Relaxed surfaces of TiW7 (Im-3m)

Miller indices refer to the conventional cell with roughly a = 6.4 Å. A slab's termination, or an adsorbate's site, needn't be the most stable one. Unless it was free, the lattice is the bulk crystal's, which may come from another functional.

A (110) slab with H added as an adsorbate (HTi4W28), relaxed in RPBE with the first 16 atoms held:
33
Lattice="3.6857 5.2124 0 -7.3714 5.2124 0 0 0 21.511" pbc="T T F"
W -1.83 1.294 6.206
W 0.929 1.313 6.18
W -5.541 3.918 6.206
W -2.772 3.899 6.18
W -0.013 3.918 6.206
W 2.757 3.899 6.18
W -3.673 6.506 6.206
W -0.914 6.526 6.18
Ti 0 0 8.377
W -3.686 2.606 8.377
W -0.921 2.606 8.377
W 1.843 2.606 8.377
W -4.607 5.212 8.377
Ti -1.843 5.212 8.377
W 0.921 5.212 8.377
W -2.764 7.819 8.377
W -2.76 3.917 10.649
W -6.446 6.506 10.65
W -0.93 6.512 10.649
W -5.51 3.898 10.66
W 0.018 3.897 10.66
W -3.701 6.526 10.662
W 1.822 6.527 10.662
W -4.598 9.127 10.658
W -0.933 2.622 12.814
W -7.346 5.196 12.829
W -4.613 5.208 12.831
W -1.833 5.209 12.81
W 0.913 5.213 12.82
W -2.74 7.792 12.822
Ti -3.681 2.606 12.924
Ti -5.525 7.799 12.94
H 2.24 4.424 13.95

A (110) slab with H added as an adsorbate (HTi4W28), relaxed in RPBE with the first 16 atoms held:
33
Lattice="3.6857 5.2124 0 -7.3714 5.2124 0 0 0 21.511" pbc="T T F"
W -1.83 1.294 6.206
W 0.929 1.313 6.18
W -5.541 3.918 6.206
W -2.772 3.899 6.18
W -0.013 3.918 6.206
W 2.757 3.899 6.18
W -3.673 6.506 6.206
W -0.914 6.526 6.18
Ti 0 0 8.377
W -3.686 2.606 8.377
W -0.921 2.606 8.377
W 1.843 2.606 8.377
W -4.607 5.212 8.377
Ti -1.843 5.212 8.377
W 0.921 5.212 8.377
W -2.764 7.819 8.377
W -1.864 1.318 10.663
W -5.512 3.898 10.657
W -2.763 3.918 10.651
W 0.013 3.9 10.655
W -6.452 6.506 10.652
W -3.703 6.527 10.661
W -0.93 6.511 10.651
W -4.599 9.126 10.652
W -0.923 2.641 12.832
W -7.351 5.198 12.807
W -4.608 5.21 12.832
W -1.849 5.217 12.815
W 0.888 5.203 12.832
W -2.763 7.82 12.832
Ti -3.709 2.623 12.918
Ti -5.508 7.804 12.925
H -1.318 0.932 13.882

A (110) slab with H added as an adsorbate (HTi4W28), relaxed in RPBE with the first 16 atoms held:
33
Lattice="3.6857 5.2124 0 -7.3714 5.2124 0 0 0 21.511" pbc="T T F"
W -1.83 1.294 6.206
W 0.929 1.313 6.18
W -5.541 3.918 6.206
W -2.772 3.899 6.18
W -0.013 3.918 6.206
W 2.757 3.899 6.18
W -3.673 6.506 6.206
W -0.914 6.526 6.18
Ti 0 0 8.377
W -3.686 2.606 8.377
W -0.921 2.606 8.377
W 1.843 2.606 8.377
W -4.607 5.212 8.377
Ti -1.843 5.212 8.377
W 0.921 5.212 8.377
W -2.764 7.819 8.377
W -1.857 1.313 10.661
W -5.516 3.901 10.656
W -2.761 3.915 10.651
W 0.024 3.892 10.654
W -6.45 6.507 10.652
W -3.701 6.527 10.659
W -0.926 6.51 10.651
W -4.599 9.125 10.652
W -0.901 2.623 12.843
W -7.339 5.189 12.802
W -4.604 5.211 12.834
W -1.861 5.225 12.802
W 0.913 5.188 12.843
W -2.762 7.817 12.834
Ti -3.709 2.623 12.902
Ti -5.511 7.806 12.926
H -2.274 1.608 13.856

A (110) slab with OH added as an adsorbate (HOTi4W28), relaxed in RPBE with the first 16 atoms held:
34
Lattice="3.6857 5.2124 0 -7.3714 5.2124 0 0 0 21.511" pbc="T T F"
W -1.83 1.294 6.206
W 0.929 1.313 6.18
W -5.541 3.918 6.206
W -2.772 3.899 6.18
W -0.013 3.918 6.206
W 2.757 3.899 6.18
W -3.673 6.506 6.206
W -0.914 6.526 6.18
Ti 0 0 8.377
W -3.686 2.606 8.377
W -0.921 2.606 8.377
W 1.843 2.606 8.377
W -4.607 5.212 8.377
Ti -1.843 5.212 8.377
W 0.921 5.212 8.377
W -2.764 7.819 8.377
W -2.763 3.915 10.64
W -6.439 6.508 10.644
W -0.925 6.513 10.642
W -5.513 3.898 10.658
W 0.022 3.897 10.664
W -3.702 6.524 10.664
W 1.825 6.52 10.664
W -4.599 9.128 10.676
W -0.941 2.609 12.796
W -7.307 5.227 12.836
W -4.62 5.202 12.831
W -1.83 5.205 12.805
W 0.873 5.214 12.835
W -2.707 7.758 12.821
Ti 0.006 7.807 12.911
Ti -5.545 7.785 12.969
O 2.231 4.255 14.251
H 2.21 4.438 15.205

A (110) slab with OH added as an adsorbate (HOTi4W28), relaxed in RPBE with the first 16 atoms held:
34
Lattice="3.6857 5.2124 0 -7.3714 5.2124 0 0 0 21.511" pbc="T T F"
W -1.83 1.294 6.206
W 0.929 1.313 6.18
W -5.541 3.918 6.206
W -2.772 3.899 6.18
W -0.013 3.918 6.206
W 2.757 3.899 6.18
W -3.673 6.506 6.206
W -0.914 6.526 6.18
Ti 0 0 8.377
W -3.686 2.606 8.377
W -0.921 2.606 8.377
W 1.843 2.606 8.377
W -4.607 5.212 8.377
Ti -1.843 5.212 8.377
W 0.921 5.212 8.377
W -2.764 7.819 8.377
W -1.861 1.316 10.65
W -0.933 6.518 10.643
W -4.594 9.122 10.642
W 0.901 1.31 10.661
W -5.51 3.899 10.653
W -2.744 3.9 10.662
W 0.017 3.893 10.657
W -3.704 6.527 10.651
W -4.606 5.214 12.818
W 0.922 5.207 12.762
W -1.846 5.253 12.779
W -2.762 7.822 12.832
W -3.683 10.402 12.786
Ti -5.524 7.818 12.909
Ti -0.005 7.82 12.922
W -0.925 2.613 13.068
O -1.061 2.597 15.008
H -0.804 3.4 15.492
